Relaxed structures: Fm-3m Au(110) on Ibam Ba2ZnAs2(010)

12 cells of Au(110) on 3 of Ba2ZnAs2(010), with [1-1-1] along [100]; the film is strained by −2.5% and −3.4% in the plane and +4.9% along its normal. The learned potential PET-MAD placed the film on the substrate, for up to three pairs of terminations. DFT then relaxed up to 6 Å on each side of the interface, with the rest of the substrate held and the rest of the film rigid, and the same atoms of each slab alone.

The interface (As48Au96Ba48Zn24), relaxed in r2SCAN+rVV10:
216
Lattice="0 6.8807 0 -19.6289 0 0 0 0 50.4" pbc="T T F"
Ba -16.357 1.462 6.631
Ba -9.814 1.462 6.631
Ba -3.271 1.462 6.631
Ba -13.088 5.43 6.629
Ba -6.545 5.43 6.629
Ba -0.002 5.43 6.629
As -13.086 2.061 7.08
As -6.543 2.061 7.08
As 0 2.061 7.08
As -16.361 4.833 7.08
As -9.819 4.833 7.08
As -3.276 4.833 7.08
Zn -17.99 3.448 8.525
Zn -14.721 3.45 8.527
Zn -11.447 3.448 8.525
Zn -8.178 3.45 8.527
Zn -4.904 3.448 8.525
Zn -1.635 3.45 8.527
As -16.357 2.05 9.911
As -9.814 2.05 9.911
As -3.271 2.05 9.911
As -13.086 4.838 9.912
As -6.543 4.838 9.912
As 0 4.838 9.912
Ba -13.086 1.338 10.368
Ba -6.543 1.338 10.368
Ba 0 1.338 10.368
Ba -16.358 5.554 10.37
Ba -9.816 5.554 10.37
Ba -3.273 5.554 10.37
Ba -16.357 2.097 13.314
Ba -9.814 2.097 13.314
Ba -3.272 2.097 13.314
Ba -13.086 4.784 13.314
Ba -6.543 4.784 13.314
Ba 0 4.784 13.314
As -13.086 1.385 13.738
As -6.543 1.385 13.738
As 0 1.385 13.738
As -16.357 5.495 13.738
As -9.814 5.495 13.738
As -3.272 5.495 13.738
Zn -17.993 0 15.183
Zn -14.722 0 15.183
Zn -11.45 0 15.183
Zn -8.179 0 15.183
Zn -4.907 0 15.183
Zn -1.636 0 15.183
As -16.357 1.385 16.629
As -9.814 1.385 16.629
As -3.272 1.385 16.629
As -13.086 5.495 16.629
As -6.543 5.495 16.629
As 0 5.495 16.629
Ba -13.086 2.097 17.052
Ba -6.543 2.097 17.052
Ba 0 2.097 17.052
Ba -16.357 4.784 17.052
Ba -9.814 4.784 17.052
Ba -3.272 4.784 17.052
Ba -16.357 1.343 20.033
Ba -9.814 1.343 20.033
Ba -3.272 1.343 20.033
Ba -13.086 5.537 20.033
Ba -6.543 5.537 20.033
Ba 0 5.537 20.033
As -13.086 2.055 20.456
As -6.543 2.055 20.456
As 0 2.055 20.456
As -16.357 4.826 20.456
As -9.814 4.826 20.456
As -3.272 4.826 20.456
Zn -17.993 3.44 21.901
Zn -14.722 3.44 21.901
Zn -11.45 3.44 21.901
Zn -8.179 3.44 21.901
Zn -4.907 3.44 21.901
Zn -1.636 3.44 21.901
As -16.357 2.055 23.347
As -9.814 2.055 23.347
As -3.272 2.055 23.347
As -13.086 4.826 23.347
As -6.543 4.826 23.347
As 0 4.826 23.347
Ba -13.086 1.343 23.77
Ba -6.543 1.343 23.77
Ba 0 1.343 23.77
Ba -16.357 5.537 23.77
Ba -9.814 5.537 23.77
Ba -3.272 5.537 23.77
Ba -16.367 2.122 26.66
Ba -9.719 2.153 26.733
Ba -0.058 4.706 26.705
Ba -13.01 4.777 26.665
Ba -3.304 2.074 26.848
Ba -6.511 4.773 26.843
As -0.051 1.333 27.147
As -13.053 1.386 27.074
As -16.345 5.471 27.08
As -9.732 5.547 27.173
As -6.487 1.341 27.307
As -3.295 5.449 27.265
Zn -14.71 0 28.451
Zn -11.347 0.026 28.54
Zn -18.009 6.829 28.454
Zn -1.662 6.8 28.632
Zn -8.164 6.859 28.717
Zn -4.86 6.804 28.796
As -16.378 1.421 29.774
As -19.579 5.339 29.844
As -13.039 5.475 29.76
As -9.811 1.603 29.864
As -3.209 1.38 30.116
As -6.549 5.422 30.151
Ba -13.129 2.121 30.362
Ba -16.335 4.786 30.426
Ba -19.569 1.865 30.629
Ba -6.523 2.009 30.776
Ba -3.095 4.879 31.001
Ba -9.85 5.079 31.068
Au -16.098 1.197 32.211
Au -10.424 1.716 32.246
Au -13.196 5.492 32.198
Au -19.283 5.753 32.251
Au -3.236 1.136 32.632
Au -6.534 5.422 32.709
Au -14.614 3.333 33.304
Au -8.148 0.661 33.354
Au 0 3.233 33.433
Au -4.876 3.33 33.356
Au -12.936 1.122 33.468
Au -16.358 5.582 33.458
Au -11.643 3.635 33.934
Au -0.881 0.712 34.156
Au -3.799 5.671 34.296
Au -5.597 0.863 34.429
Au -7.425 3.133 34.395
Au -9.184 5.227 34.367
Au -17.132 3.141 34.583
Au -2.431 3.17 34.589
Au -10.551 0.864 34.814
Au -15.443 0.952 34.822
Au -18.763 5.548 34.836
Au -13.721 5.509 34.826
Au -6.475 5.433 35.858
Au -3.203 0.889 36.072
Au -1.633 5.486 36.092
Au -17.983 0.947 36.157
Au -8.016 0.879 36.18
Au -9.705 3.163 36.163
Au -4.852 3.18 36.193
Au -11.316 5.426 36.2
Au -12.962 0.916 36.325
Au -14.596 3.21 36.255
Au 0.001 3.16 36.253
Au -16.291 5.485 36.318
Au -5.646 0.841 37.637
Au -7.237 3.21 37.646
Au -8.847 5.465 37.647
Au -4.042 5.479 37.632
Au -15.474 0.912 37.718
Au -10.484 0.872 37.701
Au -0.806 0.869 37.661
Au -17.138 3.181 37.684
Au -12.138 3.184 37.696
Au -2.417 3.183 37.67
Au -18.78 5.505 37.7
Au -13.803 5.463 37.72
Au -17.913 0.885 39.221
Au -13.006 0.885 39.221
Au -8.099 0.885 39.221
Au -3.191 0.885 39.221
Au -19.549 3.179 39.221
Au -14.642 3.179 39.221
Au -9.734 3.179 39.221
Au -4.827 3.179 39.221
Au -16.277 5.473 39.221
Au -11.37 5.473 39.221
Au -6.463 5.473 39.221
Au -1.556 5.473 39.221
Au -15.459 0.885 40.737
Au -10.552 0.885 40.737
Au -5.645 0.885 40.737
Au -0.738 0.885 40.737
Au -17.095 3.179 40.737
Au -12.188 3.179 40.737
Au -7.281 3.179 40.737
Au -2.373 3.179 40.737
Au -18.731 5.472 40.737
Au -13.824 5.472 40.737
Au -8.916 5.472 40.737
Au -4.009 5.472 40.737
Au -17.912 0.884 42.343
Au -13.005 0.884 42.343
Au -8.098 0.884 42.343
Au -3.19 0.884 42.343
Au -19.548 3.178 42.343
Au -14.641 3.178 42.343
Au -9.733 3.178 42.343
Au -4.826 3.178 42.343
Au -16.276 5.471 42.343
Au -11.369 5.471 42.343
Au -6.462 5.471 42.343
Au -1.555 5.471 42.343
Au -15.457 0.885 43.744
Au -10.55 0.885 43.744
Au -5.643 0.885 43.744
Au -0.735 0.885 43.744
Au -17.093 3.178 43.744
Au -12.185 3.178 43.744
Au -7.278 3.178 43.744
Au -2.371 3.178 43.744
Au -18.728 5.472 43.744
Au -13.821 5.472 43.744
Au -8.914 5.472 43.744
Au -4.007 5.472 43.744

The strained slab of Fm-3m Au(110) alone (Au96), relaxed in r2SCAN+rVV10:
96
Lattice="0 6.8807 0 -19.6289 0 0 0 0 24" pbc="T T F"
Au -17.919 0.883 6.743
Au -13.012 0.883 6.743
Au -8.105 0.883 6.743
Au -3.198 0.883 6.743
Au -19.555 3.177 6.743
Au -14.648 3.177 6.743
Au -9.741 3.177 6.743
Au -4.833 3.177 6.743
Au -16.284 5.47 6.743
Au -11.377 5.47 6.743
Au -6.469 5.47 6.743
Au -1.562 5.47 6.743
Au -15.466 0.883 8.142
Au -10.559 0.883 8.142
Au -5.651 0.883 8.142
Au -0.744 0.883 8.142
Au -17.102 3.177 8.142
Au -12.194 3.177 8.142
Au -7.287 3.177 8.142
Au -2.38 3.177 8.142
Au -18.737 5.47 8.142
Au -13.83 5.47 8.142
Au -8.923 5.47 8.142
Au -4.016 5.47 8.142
Au -17.919 0.883 9.746
Au -13.012 0.883 9.746
Au -8.105 0.883 9.746
Au -3.198 0.883 9.746
Au -19.555 3.176 9.746
Au -14.648 3.176 9.746
Au -9.741 3.176 9.746
Au -4.834 3.176 9.746
Au -16.284 5.47 9.746
Au -11.377 5.47 9.746
Au -6.469 5.47 9.746
Au -1.562 5.47 9.746
Au -15.466 0.882 11.227
Au -10.559 0.882 11.227
Au -5.651 0.882 11.227
Au -0.744 0.882 11.227
Au -17.102 3.176 11.227
Au -12.194 3.176 11.227
Au -7.287 3.176 11.227
Au -2.38 3.176 11.227
Au -18.737 5.47 11.227
Au -13.83 5.47 11.227
Au -8.923 5.47 11.227
Au -4.016 5.47 11.227
Au -17.919 0.882 12.775
Au -13.012 0.882 12.775
Au -8.105 0.882 12.775
Au -3.198 0.882 12.775
Au -19.555 3.176 12.775
Au -14.648 3.176 12.775
Au -9.741 3.176 12.775
Au -4.833 3.176 12.775
Au -16.284 5.469 12.775
Au -11.376 5.469 12.775
Au -6.469 5.469 12.775
Au -1.562 5.469 12.775
Au -15.466 0.881 14.291
Au -10.558 0.881 14.291
Au -5.651 0.881 14.291
Au -0.744 0.881 14.291
Au -17.101 3.175 14.291
Au -12.194 3.175 14.291
Au -7.287 3.175 14.291
Au -2.38 3.175 14.291
Au -18.737 5.469 14.291
Au -13.83 5.469 14.291
Au -8.922 5.469 14.291
Au -4.015 5.469 14.291
Au -17.918 0.881 15.898
Au -13.011 0.881 15.898
Au -8.104 0.881 15.898
Au -3.197 0.881 15.898
Au -19.554 3.174 15.898
Au -14.647 3.174 15.898
Au -9.74 3.174 15.898
Au -4.832 3.174 15.898
Au -16.282 5.468 15.898
Au -11.375 5.468 15.898
Au -6.468 5.468 15.898
Au -1.561 5.468 15.898
Au -15.463 0.881 17.298
Au -10.556 0.881 17.298
Au -5.649 0.881 17.298
Au -0.742 0.881 17.298
Au -17.099 3.175 17.298
Au -12.192 3.175 17.298
Au -7.284 3.175 17.298
Au -2.377 3.175 17.298
Au -18.735 5.468 17.298
Au -13.827 5.468 17.298
Au -8.92 5.468 17.298
Au -4.013 5.468 17.298
